Relaxed surfaces of Ag2HgGeTe3Se (Cm)

Miller indices refer to the conventional cell with roughly a = 8.9 Å, b = 8.8 Å, c = 7.5 Å, beta = 125.5°. A slab's termination, or an adsorbate's site, needn't be the most stable one. Unless it was free, the lattice is the bulk crystal's, which may come from another functional.

A (001) slab (6 Ag, 3 Ge, 3 Hg, 3 Se and 9 Te atoms), relaxed in r2SCAN+rVV10 with the first 14 atoms held:
24
Lattice="6.2406 0 0 0.0033 6.2406 0 0 0 32.8268" pbc="T T F"
Se 3.276 2.966 11.732
Te 0.402 5.841 12.076
Ag 1.668 1.727 13.342
Ag 4.516 4.574 13.342
Te 3.257 0.095 14.993
Te 6.148 2.984 14.993
Hg 1.936 4.307 16.425
Ge 4.928 1.313 16.595
Se 0.097 6.147 17.875
Te 3.46 2.782 18.218
Ag 1.333 1.515 19.485
Ag 4.728 4.908 19.485
Te 0.077 3.276 21.136
Te 2.968 6.165 21.136
Ag 1.804 1.342 8.502
Te 3.462 5.615 8.742
Te 0.14 3.3 8.809
Hg 5.124 1.179 10.244
Ge 1.88 4.399 10.453
Hg 4.895 1.362 22.701
Ge 1.731 4.522 22.745
Se 3.304 3.402 24.119
Te 0.082 5.783 24.392
Ag 1.756 1.525 24.453

A (010) slab (6 Ag, 3 Ge, 3 Hg, 3 Se and 9 Te atoms), relaxed in r2SCAN+rVV10:
24
Lattice="7.5123 0 0 -2.4323 7.2141 0 0 0 27.3147" pbc="T T F"
Te 2.887 1.031 7.025
Ag 0.594 0.708 8.195
Te 1.925 4.732 8.854
Ge 4.014 0.172 9.107
Se 6.066 1.323 9.432
Hg -0.446 4.216 9.963
Ag 7.473 0.025 11.181
Te 2.626 0.8 11.267
Ag 2.26 3.555 11.382
Te 4.996 4.514 11.658
Hg 4.005 0.384 13.657
Te 6.718 1.154 13.657
Ge -0.973 3.761 13.657
Se 1.278 4.543 13.657
Te 4.996 4.514 15.657
Ag 2.26 3.555 15.932
Te 2.626 0.8 16.048
Ag 7.473 0.025 16.134
Hg -0.446 4.216 17.352
Se 6.066 1.323 17.883
Ge 4.014 0.172 18.208
Te 1.925 4.732 18.46
Ag 0.594 0.708 19.12
Te 2.887 1.031 20.29

A (001) slab (6 Ag, 3 Ge, 3 Hg, 3 Se and 9 Te atoms), relaxed in r2SCAN+rVV10 with the first 12 atoms held:
24
Lattice="6.2406 0 0 0.0033 6.2406 0 0 0 31.1757" pbc="T T F"
Ag 1.668 1.727 11.691
Ag 4.516 4.574 11.691
Te 3.257 0.095 13.342
Te 6.148 2.984 13.342
Hg 1.936 4.307 14.774
Ge 4.928 1.313 14.944
Se 0.097 6.147 16.224
Te 3.46 2.782 16.567
Ag 1.333 1.515 17.833
Ag 4.728 4.908 17.833
Te 0.077 3.276 19.485
Te 2.968 6.165 19.485
Te 0.353 3.071 7.192
Te 3.173 5.889 7.192
Hg 5.116 1.125 8.516
Ge 1.863 4.38 8.826
Se 3.274 2.968 10.125
Te 0.392 5.852 10.46
Hg 4.399 1.843 20.907
Ge 1.681 4.562 21.363
Ag 0.994 1.792 21.753
Ag 4.452 5.248 21.753
Se 3.12 3.123 22.832
Te 0.366 5.878 23.227

A (110) slab (12 Ag, 6 Ge, 6 Hg, 6 Se and 18 Te atoms), relaxed in r2SCAN+rVV10 with the first 22 atoms held:
48
Lattice="7.5123 0 0 -2.4323 11.4007 0 0 0 31.1584" pbc="T T F"
Te 5.21 4.725 11.609
Te 0.237 10.426 11.609
Hg 6.668 2.626 12.786
Hg 1.695 8.326 12.786
Te 1.862 3.088 13.352
Te 4.402 8.788 13.352
Ag 2.548 0.454 13.922
Ag 5.088 6.155 13.922
Te 5.21 1.054 14.609
Te 0.237 6.755 14.609
Ge 1.731 4.754 15.39
Ge 4.271 10.454 15.39
Se 3.922 5.317 16.079
Se -1.05 11.017 16.079
Ag 5.088 3.036 16.47
Ag 0.116 8.736 16.47
Te 0.237 3.59 17.195
Te 2.777 9.29 17.195
Hg 1.695 1.491 18.372
Hg 4.235 7.191 18.372
Te 4.402 1.953 18.938
Te -0.57 7.653 18.938
Te -0.478 4.259 7.67
Te 2.112 10.258 7.71
Hg -0.238 9.119 8.188
Te 2.924 2.268 8.752
Te 5.2 7.593 8.836
Ag 0.265 2.162 9.236
Ag 2.432 8.048 9.22
Ge -0.714 5.635 9.731
Ge 4.211 0.374 9.896
Se 6.443 0.585 10.71
Se 1.38 6.332 10.711
Ag 5.152 9.602 10.717
Ag 2.589 3.996 10.779
Ag 2.795 10.761 19.517
Ag 0.065 4.979 19.55
Te 2.765 5.669 20.225
Te -2.084 11.369 20.301
Ge 4.337 3.686 20.911
Ge -0.765 9.189 21.055
Se 1.636 9.467 21.54
Ag 0.589 2.341 21.62
Se 6.422 4.281 21.765
Ag 3.7 7.53 21.881
Hg 3.655 0.366 22.383
Te 2.961 2.822 23.01
Te -1.777 8.493 23.244

A (11-1) slab (12 Ag, 6 Ge, 6 Hg, 6 Se and 18 Te atoms), relaxed in r2SCAN+rVV10 with the first 24 atoms held:
48
Lattice="7.5642 0 0 -2.5138 11.4138 0 0 0 31.0242" pbc="T T F"
Se 3.61 1.982 11.774
Se -1.429 7.689 11.774
Hg 2.404 4.527 12.741
Hg 4.929 10.234 12.741
Te -0.136 3.432 13.258
Te 2.389 9.139 13.258
Ag 3.746 0.163 13.615
Ag -1.293 5.87 13.615
Te 3.835 5.56 14.92
Te -1.204 11.267 14.92
Ge -0.032 2.052 15.478
Ge 2.494 7.759 15.478
Te 5.043 1.327 15.823
Te 0.004 7.033 15.823
Ag 3.47 3.396 16.628
Ag -1.569 9.103 16.628
Se 0.984 3.14 17.315
Se 3.51 8.847 17.315
Hg -0.222 5.685 18.283
Hg 2.303 11.392 18.283
Te 4.802 4.591 18.799
Te -0.237 10.298 18.799
Ag 1.119 1.321 19.156
Ag 3.645 7.028 19.156
Te 2.652 2.135 7.575
Te 5.023 7.65 7.571
Hg -0.356 8.947 8.348
Ag 4.356 9.973 8.689
Ag 1.253 4.068 8.788
Te 6.167 4.272 8.99
Te 1.661 10.268 9.437
Ge 2.685 1.041 9.817
Ge 5.141 6.41 9.976
Te 2.575 5.919 10.311
Te 0.194 0.357 10.427
Ag 6.05 2.492 11.021
Ag 1.026 8.047 11.056
Te 6.231 0.979 20.444
Te 1.149 6.699 20.471
Ge 4.673 3.044 20.911
Ge -0.17 8.947 21.047
Te 4.759 8.627 21.319
Te 2.347 2.28 21.582
Ag 0.611 4.334 21.693
Ag 2.617 10.515 21.974
Hg 5.2 6.219 22.254
Se 5.839 3.904 22.864
Se 0.576 9.654 23.088
